Relaxed structures from a DFT study of Sb on Si's site at the antiphase boundary on (110) in SiC (F-43m)

They can include metastable forms and reference structures, such as a clean host or a free molecule. Learned potentials proposed many of the starting structures, and made any amorphous part.

A guest at one site (C176SbSi175, charge +1), relaxed in r2SCAN:
352
Lattice="6.1609 -8.7129 0 6.1609 8.7129 0 0 0 34.0665" pbc="T T T"
Si 7.701 -6.33 0.641
Si 4.62 -6.33 0.658
C 6.162 -5.242 0.67
Si 1.54 -1.976 0.655
Si 4.622 -1.975 0.655
Si 7.701 -1.972 0.659
Si 10.78 -1.975 0.655
C 3.081 -0.887 0.666
C 6.16 -0.884 0.673
C 9.241 -0.884 0.673
Si 4.621 2.383 0.658
Si 7.701 2.383 0.659
C 3.079 3.471 0.67
C 6.16 3.471 0.671
C 9.241 3.471 0.671
C 6.16 7.826 0.666
Si 6.158 -8.506 2.196
Si 3.081 -4.152 2.207
Si 6.162 -4.15 2.205
Si 9.239 -4.15 2.205
C 4.624 -3.067 2.194
C 7.701 -3.061 2.202
Si 3.083 0.206 2.196
Si 6.162 0.209 2.21
Si 9.24 0.209 2.21
C 1.54 1.293 2.171
C 4.62 1.296 2.2
C 7.701 1.297 2.201
C 10.782 1.296 2.2
Si 6.16 4.561 2.207
C 4.617 5.645 2.194
C 7.701 5.647 2.194
Si 4.618 -6.328 3.728
Si 7.701 -6.329 3.68
Si 1.54 -1.98 3.718
Si 4.623 -1.975 3.712
Si 7.701 -1.968 3.727
Si 10.778 -1.975 3.712
C 3.088 -0.901 3.745
Si 4.623 2.385 3.728
Si 7.701 2.384 3.73
C 6.153 7.812 3.745
C 6.162 -5.242 3.777
C 6.16 -0.884 3.77
C 9.242 -0.884 3.77
C 3.079 3.471 3.777
C 6.161 3.472 3.771
C 9.241 3.472 3.771
C 1.54 1.186 5.108
C 4.607 -3.045 5.24
C 4.634 5.668 5.24
C 7.701 5.656 5.245
Si 6.133 -8.544 5.288
Si 3.075 -4.141 5.316
Si 6.14 -4.108 5.301
Si 9.262 -4.108 5.301
C 7.701 -3.059 5.254
Si 3.108 0.169 5.288
Si 6.164 0.209 5.321
Si 9.238 0.209 5.321
C 4.617 1.297 5.253
C 7.701 1.296 5.251
C 10.785 1.297 5.253
Si 6.166 4.571 5.316
Sb 7.701 -6.385 6.813
Si 4.57 -6.336 6.78
Si 1.54 -1.989 6.775
Si 4.621 -1.98 6.776
Si 7.701 -1.974 6.777
Si 10.781 -1.98 6.776
Si 4.671 2.377 6.78
Si 7.701 2.375 6.777
C 6.034 -5.142 6.924
C 3.077 -0.889 6.908
C 6.159 -0.886 6.908
C 9.243 -0.886 6.908
C 6.181 3.478 6.907
C 9.221 3.478 6.907
C 3.207 3.571 6.924
C 6.165 7.824 6.908
C 6.146 -4.525 8.416
C 3.094 -0.219 8.406
C 6.161 -0.201 8.397
C 9.242 -0.201 8.397
C 3.096 4.188 8.416
C 6.163 4.158 8.399
C 9.239 4.158 8.399
C 6.147 8.494 8.406
Si 4.604 -3.444 8.542
Si 7.701 -3.436 8.539
Si 4.627 0.895 8.536
Si 7.701 0.896 8.529
Si 10.775 0.895 8.536
Si 4.638 5.269 8.542
Si 7.701 5.251 8.531
Si 1.54 0.772 8.679
Si 6.148 -5.65 9.995
Si 3.089 -1.315 10.007
Si 6.161 -1.294 9.989
Si 9.241 -1.294 9.989
Si 3.094 3.063 9.995
Si 6.165 3.059 9.985
Si 9.238 3.059 9.985
Si 6.152 7.398 10.007
C 4.623 -2.38 10.067
C 7.701 -2.374 10.062
C 1.54 1.977 10.073
C 4.623 1.975 10.055
C 7.701 1.974 10.053
C 10.78 1.975 10.055
C 4.619 6.333 10.067
C 7.701 6.329 10.058
C 6.163 -4.56 11.537
C 3.08 -0.201 11.538
C 6.161 -0.201 11.535
C 9.242 -0.201 11.535
C 3.079 4.153 11.537
C 6.16 4.152 11.534
C 9.242 4.152 11.534
C 6.162 8.512 11.538
Si 4.621 -3.475 11.581
Si 7.701 -3.47 11.578
Si 1.54 0.884 11.603
Si 4.623 0.885 11.578
Si 7.701 0.886 11.575
Si 10.78 0.885 11.578
Si 4.621 5.238 11.581
Si 7.701 5.237 11.578
Si 6.16 -5.652 13.098
C 4.622 -2.384 13.105
C 7.701 -2.383 13.104
Si 3.081 -1.298 13.098
Si 6.161 -1.295 13.093
Si 9.241 -1.295 13.093
C 1.54 1.976 13.114
C 4.62 1.973 13.104
C 7.701 1.973 13.102
C 10.782 1.973 13.104
Si 3.082 3.061 13.098
Si 6.162 3.06 13.093
Si 9.241 3.06 13.093
C 4.62 6.329 13.105
C 7.701 6.328 13.103
Si 6.161 7.414 13.098
C 6.161 -4.56 14.632
Si 4.621 -3.472 14.645
Si 7.701 -3.471 14.644
C 3.081 -0.205 14.632
C 6.161 -0.205 14.63
C 9.242 -0.205 14.63
Si 1.541 0.883 14.65
Si 4.621 0.884 14.644
Si 7.701 0.884 14.642
Si 10.782 0.884 14.644
C 3.081 4.153 14.632
C 6.161 4.151 14.63
C 9.242 4.151 14.63
Si 4.621 5.241 14.645
Si 7.701 5.239 14.644
C 6.161 8.508 14.632
Si 6.161 -5.652 16.18
C 4.621 -2.384 16.174
C 7.701 -2.384 16.174
Si 3.081 -1.297 16.18
Si 6.161 -1.296 16.179
Si 9.242 -1.296 16.179
C 1.541 1.973 16.177
C 4.621 1.972 16.173
C 7.701 1.972 16.173
C 10.782 1.972 16.173
Si 3.081 3.061 16.18
Si 6.161 3.06 16.179
Si 9.242 3.06 16.179
C 4.621 6.329 16.174
C 7.701 6.328 16.174
Si 6.161 7.416 16.18
C 6.161 -4.562 17.717
Si 4.621 -3.473 17.715
Si 7.701 -3.473 17.714
C 3.081 -0.206 17.717
C 6.161 -0.205 17.716
C 9.242 -0.205 17.716
Si 1.541 0.883 17.716
Si 4.621 0.883 17.714
Si 7.701 0.883 17.714
Si 10.782 0.883 17.714
C 3.081 4.151 17.717
C 6.161 4.151 17.716
C 9.242 4.151 17.716
Si 4.621 5.24 17.715
Si 7.701 5.239 17.714
C 6.161 8.507 17.717
C 4.621 -2.385 19.243
C 7.701 -2.385 19.243
C 1.54 1.972 19.244
C 4.621 1.972 19.243
C 7.701 1.972 19.243
C 10.782 1.972 19.243
C 4.621 6.328 19.243
C 7.701 6.328 19.243
Si 6.161 -5.654 19.263
Si 3.081 -1.298 19.263
Si 6.161 -1.298 19.263
Si 9.242 -1.298 19.263
Si 3.081 3.059 19.263
Si 6.161 3.059 19.263
Si 9.242 3.059 19.263
Si 6.161 7.415 19.263
C 6.161 -4.561 20.811
Si 4.621 -3.475 20.777
Si 7.701 -3.474 20.777
C 3.081 -0.204 20.811
C 6.161 -0.204 20.811
C 9.242 -0.204 20.811
Si 1.54 0.882 20.778
Si 4.621 0.882 20.777
Si 7.701 0.882 20.777
Si 10.782 0.882 20.777
C 3.081 4.152 20.811
C 6.161 4.152 20.811
C 9.242 4.152 20.811
Si 4.621 5.238 20.777
Si 7.701 5.238 20.777
C 6.161 8.508 20.811
C 4.621 -2.382 22.287
C 7.701 -2.382 22.287
C 1.54 1.974 22.287
C 4.621 1.974 22.287
C 7.701 1.974 22.287
C 10.782 1.974 22.287
C 4.621 6.33 22.287
C 7.701 6.33 22.287
Si 6.161 -5.658 22.363
Si 3.081 -1.302 22.363
Si 6.161 -1.301 22.363
Si 9.242 -1.301 22.363
Si 3.081 3.055 22.363
Si 6.161 3.055 22.363
Si 9.241 3.055 22.363
Si 6.161 7.411 22.363
Si 4.621 -3.465 23.811
Si 7.701 -3.465 23.811
Si 1.54 0.892 23.811
Si 4.621 0.892 23.811
Si 7.701 0.892 23.811
Si 10.782 0.892 23.811
Si 4.621 5.248 23.811
Si 7.701 5.248 23.811
C 6.161 -4.558 23.941
C 3.08 -0.201 23.941
C 6.161 -0.201 23.941
C 9.241 -0.201 23.941
C 3.08 4.155 23.941
C 6.161 4.155 23.941
C 9.241 4.155 23.941
C 6.161 8.511 23.941
C 6.161 -5.245 25.426
C 3.08 -0.889 25.426
C 6.161 -0.889 25.426
C 9.241 -0.889 25.426
C 3.08 3.468 25.426
C 6.161 3.467 25.426
C 9.241 3.467 25.426
C 6.161 7.824 25.426
Si 4.621 -6.339 25.555
Si 7.701 -6.338 25.555
Si 1.54 -1.982 25.555
Si 4.621 -1.982 25.555
Si 7.701 -1.982 25.556
Si 10.781 -1.982 25.555
Si 4.62 2.374 25.555
Si 7.701 2.374 25.556
Si 6.161 -8.502 27.003
Si 3.08 -4.145 27.003
Si 6.161 -4.145 27.003
Si 9.241 -4.145 27.003
Si 3.08 0.211 27.003
Si 6.161 0.211 27.003
Si 9.241 0.211 27.003
Si 6.161 4.568 27.003
C 4.62 -3.064 27.079
C 7.701 -3.064 27.08
C 1.54 1.292 27.078
C 4.62 1.292 27.08
C 7.701 1.292 27.08
C 10.781 1.292 27.08
C 4.62 5.648 27.079
C 7.701 5.648 27.079
Si 4.62 -6.329 28.589
Si 7.701 -6.329 28.587
C 6.161 -5.242 28.556
Si 1.54 -1.972 28.589
Si 4.62 -1.972 28.589
Si 7.701 -1.972 28.59
Si 10.781 -1.972 28.589
C 3.08 -0.886 28.555
C 6.161 -0.886 28.556
C 9.241 -0.886 28.557
Si 4.62 2.384 28.589
Si 7.701 2.384 28.59
C 3.08 3.471 28.556
C 6.161 3.47 28.556
C 9.241 3.47 28.556
C 6.161 7.827 28.555
Si 6.161 -8.506 30.102
Si 3.08 -4.149 30.103
Si 6.161 -4.149 30.103
Si 9.241 -4.149 30.103
C 4.62 -3.062 30.123
C 7.701 -3.062 30.125
Si 3.08 0.207 30.102
Si 6.161 0.208 30.104
Si 9.241 0.208 30.104
C 1.54 1.294 30.121
C 4.62 1.295 30.124
C 7.701 1.295 30.125
C 10.781 1.295 30.124
Si 6.161 4.564 30.104
C 4.62 5.651 30.123
C 7.701 5.65 30.123
Si 7.701 -6.33 31.647
C 3.08 -0.885 31.648
C 6.16 7.827 31.648
Si 4.62 -6.33 31.653
C 6.161 -5.241 31.65
Si 1.54 -1.974 31.651
Si 4.621 -1.974 31.652
Si 7.701 -1.973 31.653
Si 10.781 -1.974 31.651
C 6.16 -0.884 31.651
C 9.241 -0.884 31.651
Si 4.62 2.383 31.653
Si 7.701 2.383 31.653
C 3.08 3.472 31.65
C 6.16 3.472 31.651
C 9.241 3.472 31.651
Si 6.16 -8.508 33.184
Si 3.08 -4.151 33.188
Si 6.161 -4.15 33.187
Si 9.241 -4.15 33.187
C 4.621 -3.063 33.192
C 7.701 -3.061 33.195
Si 3.08 0.205 33.184
Si 6.161 0.206 33.189
Si 9.241 0.206 33.189
C 1.54 1.292 33.184
C 4.62 1.294 33.194
C 7.701 1.294 33.195
C 10.782 1.294 33.194
Si 6.16 4.562 33.188
C 7.701 5.65 33.192
C 4.62 5.65 33.192

A guest at one site (C176SbSi175, charge +1), relaxed in r2SCAN:
352
Lattice="6.1609 -8.7129 0 6.1609 8.7129 0 0 0 34.0665" pbc="T T T"
Si 4.621 -6.325 0.648
Si 7.701 -6.325 0.648
Si 1.543 -1.97 0.645
Si 10.779 -1.97 0.645
C 6.161 7.831 0.64
C 6.161 -5.237 0.668
Si 4.622 -1.969 0.657
Si 7.7 -1.969 0.657
C 3.081 -0.879 0.67
C 6.161 -0.879 0.672
C 9.242 -0.879 0.67
Si 4.621 2.384 0.656
Si 7.701 2.384 0.656
C 3.079 3.472 0.665
C 6.161 3.473 0.667
C 9.243 3.472 0.665
Si 6.161 -8.495 2.15
Si 3.081 -4.145 2.194
Si 6.161 -4.142 2.203
Si 9.241 -4.145 2.194
C 4.621 -3.057 2.198
C 7.702 -3.057 2.198
Si 3.085 0.211 2.207
Si 6.161 0.21 2.212
Si 9.237 0.211 2.207
C 1.541 1.301 2.197
C 4.622 1.3 2.201
C 7.701 1.3 2.201
C 10.781 1.301 2.197
Si 6.161 4.561 2.202
C 4.616 5.644 2.178
C 7.706 5.644 2.178
C 6.161 7.745 3.628
Si 4.597 -6.286 3.698
Si 7.725 -6.286 3.698
Si 1.569 -2.005 3.703
Si 4.626 -1.973 3.731
Si 7.697 -1.974 3.731
Si 10.753 -2.005 3.703
Si 4.628 2.391 3.729
Si 7.694 2.391 3.729
C 6.161 -5.238 3.768
C 3.081 -0.881 3.771
C 6.161 -0.882 3.772
C 9.241 -0.881 3.771
C 3.097 3.495 3.76
C 6.161 3.482 3.769
C 9.225 3.495 3.76
C 1.677 1.395 5.246
C 10.645 1.395 5.246
Si 3.08 -4.139 5.327
Si 6.161 -4.141 5.324
Si 9.243 -4.139 5.327
C 4.62 -3.06 5.252
C 7.702 -3.06 5.252
Si 3.136 0.212 5.324
Si 6.161 0.212 5.326
Si 9.186 0.212 5.324
C 4.641 1.305 5.252
C 7.681 1.305 5.252
Si 6.161 4.567 5.327
C 4.626 5.661 5.252
C 7.696 5.661 5.252
Sb 6.161 -8.521 5.351
Si 4.595 -6.304 6.814
Si 7.727 -6.304 6.814
Si 1.588 -2.033 6.817
Si 4.626 -1.986 6.784
Si 7.696 -1.986 6.784
Si 10.734 -2.033 6.817
Si 4.628 2.377 6.788
Si 7.694 2.377 6.788
C 6.161 -5.243 6.906
C 3.081 -0.882 6.909
C 6.161 -0.887 6.911
C 9.241 -0.882 6.909
C 3.094 3.485 6.927
C 6.161 3.475 6.914
C 9.228 3.485 6.927
C 6.161 7.687 7.089
C 6.161 -4.557 8.401
C 3.082 -0.202 8.4
C 6.161 -0.202 8.4
C 9.239 -0.202 8.4
C 3.076 4.149 8.421
C 9.246 4.149 8.421
C 6.161 4.157 8.403
Si 4.619 -3.463 8.541
Si 7.702 -3.463 8.541
Si 1.544 0.886 8.549
Si 4.623 0.892 8.536
Si 7.698 0.892 8.536
Si 10.777 0.886 8.549
C 6.161 8.497 8.455
Si 4.609 5.228 8.564
Si 7.712 5.228 8.564
Si 6.161 -5.659 9.991
Si 3.082 -1.303 9.992
Si 6.161 -1.3 9.989
Si 9.239 -1.303 9.992
Si 3.078 3.048 9.998
Si 9.243 3.048 9.998
Si 6.161 3.051 9.992
Si 6.161 7.403 10.031
C 4.622 -2.384 10.058
C 7.699 -2.384 10.058
C 1.537 1.968 10.062
C 4.62 1.97 10.058
C 7.701 1.97 10.058
C 10.784 1.968 10.062
C 4.62 6.328 10.067
C 7.702 6.328 10.067
C 6.161 -4.563 11.535
C 3.08 -0.206 11.536
C 6.161 -0.207 11.535
C 9.241 -0.206 11.536
C 3.079 4.148 11.538
C 6.161 4.149 11.537
C 9.242 4.148 11.539
Si 4.621 -3.476 11.578
Si 7.7 -3.476 11.578
Si 1.54 0.878 11.584
Si 4.621 0.88 11.578
Si 7.7 0.88 11.578
Si 10.781 0.878 11.584
Si 4.619 5.234 11.585
Si 7.702 5.234 11.585
C 6.161 8.506 11.556
Si 6.16 -5.656 13.094
C 4.62 -2.388 13.104
C 7.7 -2.388 13.104
Si 3.08 -1.301 13.095
Si 6.16 -1.3 13.093
Si 9.241 -1.301 13.095
C 1.54 1.969 13.106
C 4.62 1.969 13.104
C 7.701 1.969 13.104
C 10.781 1.969 13.106
Si 3.08 3.056 13.096
Si 6.16 3.055 13.095
Si 9.241 3.056 13.096
C 4.62 6.324 13.108
C 7.701 6.324 13.108
Si 6.16 7.411 13.106
C 6.16 -4.564 14.63
Si 4.62 -3.476 14.643
Si 7.701 -3.476 14.643
C 3.08 -0.208 14.631
C 6.16 -0.208 14.63
C 9.241 -0.208 14.631
Si 1.54 0.881 14.645
Si 4.62 0.88 14.643
Si 7.701 0.88 14.643
Si 10.781 0.881 14.645
C 3.08 4.148 14.632
C 6.16 4.148 14.632
C 9.241 4.148 14.632
Si 4.62 5.236 14.646
Si 7.701 5.236 14.646
C 6.16 8.505 14.637
Si 6.16 -5.655 16.178
C 4.62 -2.387 16.173
C 7.701 -2.387 16.173
Si 3.08 -1.299 16.178
Si 6.16 -1.299 16.178
Si 9.241 -1.299 16.178
C 1.54 1.97 16.175
C 4.62 1.97 16.174
C 7.701 1.97 16.174
C 10.781 1.97 16.175
Si 3.08 3.058 16.179
Si 6.16 3.057 16.179
Si 9.241 3.058 16.179
C 4.62 6.326 16.175
C 7.701 6.326 16.175
Si 6.16 7.414 16.182
C 6.16 -4.564 17.716
Si 4.62 -3.475 17.713
Si 7.701 -3.475 17.713
C 3.08 -0.207 17.717
C 6.16 -0.208 17.716
C 9.241 -0.207 17.717
Si 1.54 0.881 17.714
Si 4.62 0.881 17.713
Si 7.701 0.881 17.713
Si 10.781 0.881 17.714
C 3.08 4.149 17.717
C 6.16 4.149 17.717
C 9.241 4.149 17.717
Si 4.62 5.237 17.714
Si 7.701 5.237 17.714
C 6.16 8.506 17.719
C 4.62 -2.386 19.242
C 7.701 -2.386 19.242
C 1.54 1.971 19.243
C 4.62 1.97 19.242
C 7.701 1.97 19.242
C 10.781 1.971 19.243
C 4.62 6.327 19.243
C 7.7 6.327 19.243
Si 6.16 -5.655 19.262
Si 3.08 -1.299 19.262
Si 6.16 -1.299 19.261
Si 9.241 -1.299 19.262
Si 3.08 3.058 19.262
Si 6.16 3.057 19.262
Si 9.241 3.058 19.262
Si 6.16 7.414 19.263
C 6.16 -4.561 20.81
Si 4.62 -3.475 20.775
Si 7.701 -3.475 20.775
C 3.08 -0.205 20.81
C 6.16 -0.205 20.81
C 9.241 -0.205 20.81
Si 1.54 0.881 20.776
Si 4.62 0.881 20.776
Si 7.701 0.881 20.776
Si 10.781 0.881 20.776
C 3.08 4.152 20.81
C 6.16 4.151 20.81
C 9.241 4.152 20.81
Si 4.62 5.238 20.776
Si 7.701 5.238 20.776
C 6.16 8.508 20.811
C 4.62 -2.382 22.286
C 7.701 -2.382 22.286
C 1.54 1.974 22.286
C 4.62 1.974 22.286
C 7.701 1.974 22.286
C 10.781 1.974 22.286
C 4.62 6.331 22.286
C 7.701 6.331 22.286
Si 6.16 -5.658 22.361
Si 3.08 -1.301 22.361
Si 6.16 -1.301 22.361
Si 9.241 -1.301 22.361
Si 3.08 3.055 22.361
Si 6.16 3.055 22.361
Si 9.241 3.055 22.361
Si 6.16 7.411 22.361
Si 4.62 -3.464 23.809
Si 7.701 -3.464 23.809
Si 1.54 0.892 23.808
Si 4.62 0.892 23.809
Si 7.701 0.892 23.809
Si 10.781 0.892 23.808
Si 4.62 5.249 23.808
Si 7.701 5.249 23.808
C 6.16 -4.557 23.939
C 3.08 -0.2 23.939
C 6.16 -0.2 23.94
C 9.241 -0.2 23.939
C 3.08 4.156 23.939
C 6.16 4.156 23.939
C 9.241 4.156 23.939
C 6.16 8.512 23.939
C 6.161 -5.244 25.424
C 3.08 -0.887 25.424
C 6.161 -0.887 25.425
C 9.241 -0.887 25.424
C 3.08 3.469 25.424
C 6.161 3.469 25.424
C 9.241 3.469 25.424
C 6.161 7.826 25.423
Si 4.621 -6.337 25.552
Si 7.701 -6.337 25.552
Si 1.54 -1.981 25.552
Si 4.621 -1.981 25.553
Si 7.701 -1.981 25.553
Si 10.781 -1.981 25.552
Si 4.62 2.376 25.553
Si 7.701 2.376 25.553
Si 6.161 -8.499 26.998
Si 3.08 -4.143 27
Si 6.161 -4.143 27
Si 9.241 -4.143 27
Si 3.08 0.213 27
Si 6.161 0.213 27
Si 9.241 0.213 27
Si 6.161 4.569 27
C 4.621 -3.062 27.078
C 7.701 -3.062 27.078
C 1.54 1.294 27.077
C 4.621 1.294 27.078
C 7.701 1.294 27.078
C 10.782 1.294 27.077
C 4.621 5.65 27.077
C 7.701 5.65 27.077
Si 4.621 -6.326 28.585
Si 7.701 -6.326 28.585
C 6.161 -5.239 28.554
Si 1.54 -1.97 28.584
Si 4.621 -1.969 28.586
Si 7.701 -1.969 28.586
Si 10.782 -1.97 28.584
C 3.08 -0.883 28.554
C 6.161 -0.883 28.555
C 9.242 -0.883 28.554
Si 4.621 2.387 28.586
Si 7.701 2.387 28.586
C 3.08 3.473 28.553
C 6.161 3.473 28.554
C 9.241 3.473 28.553
C 6.161 7.829 28.55
Si 6.161 -8.502 30.094
Si 3.081 -4.146 30.099
Si 6.161 -4.145 30.1
Si 9.241 -4.146 30.099
C 4.621 -3.059 30.122
C 7.701 -3.059 30.122
Si 3.081 0.21 30.1
Si 6.161 0.21 30.101
Si 9.242 0.21 30.1
C 1.54 1.298 30.12
C 4.621 1.297 30.122
C 7.701 1.297 30.122
C 10.782 1.298 30.12
Si 6.161 4.566 30.099
C 4.621 5.653 30.12
C 7.701 5.653 30.12
Si 4.621 -6.325 31.647
Si 7.702 -6.325 31.647
C 6.161 -5.237 31.648
Si 1.541 -1.971 31.645
Si 4.621 -1.97 31.65
Si 7.701 -1.97 31.65
Si 10.781 -1.971 31.645
C 3.08 -0.881 31.648
C 6.161 -0.881 31.65
C 9.242 -0.881 31.648
Si 4.621 2.386 31.65
Si 7.701 2.386 31.65
C 3.081 3.475 31.647
C 6.161 3.474 31.648
C 9.242 3.475 31.647
C 6.161 7.83 31.638
Si 6.161 -8.503 33.166
Si 3.082 -4.148 33.182
Si 6.161 -4.145 33.184
Si 9.241 -4.148 33.182
C 4.621 -3.058 33.193
C 7.702 -3.058 33.193
Si 3.081 0.21 33.184
Si 6.161 0.209 33.187
Si 9.241 0.21 33.184
C 1.54 1.297 33.188
C 4.621 1.297 33.192
C 7.701 1.297 33.192
C 10.782 1.297 33.188
Si 6.161 4.564 33.183
C 4.62 5.653 33.187
C 7.702 5.653 33.187
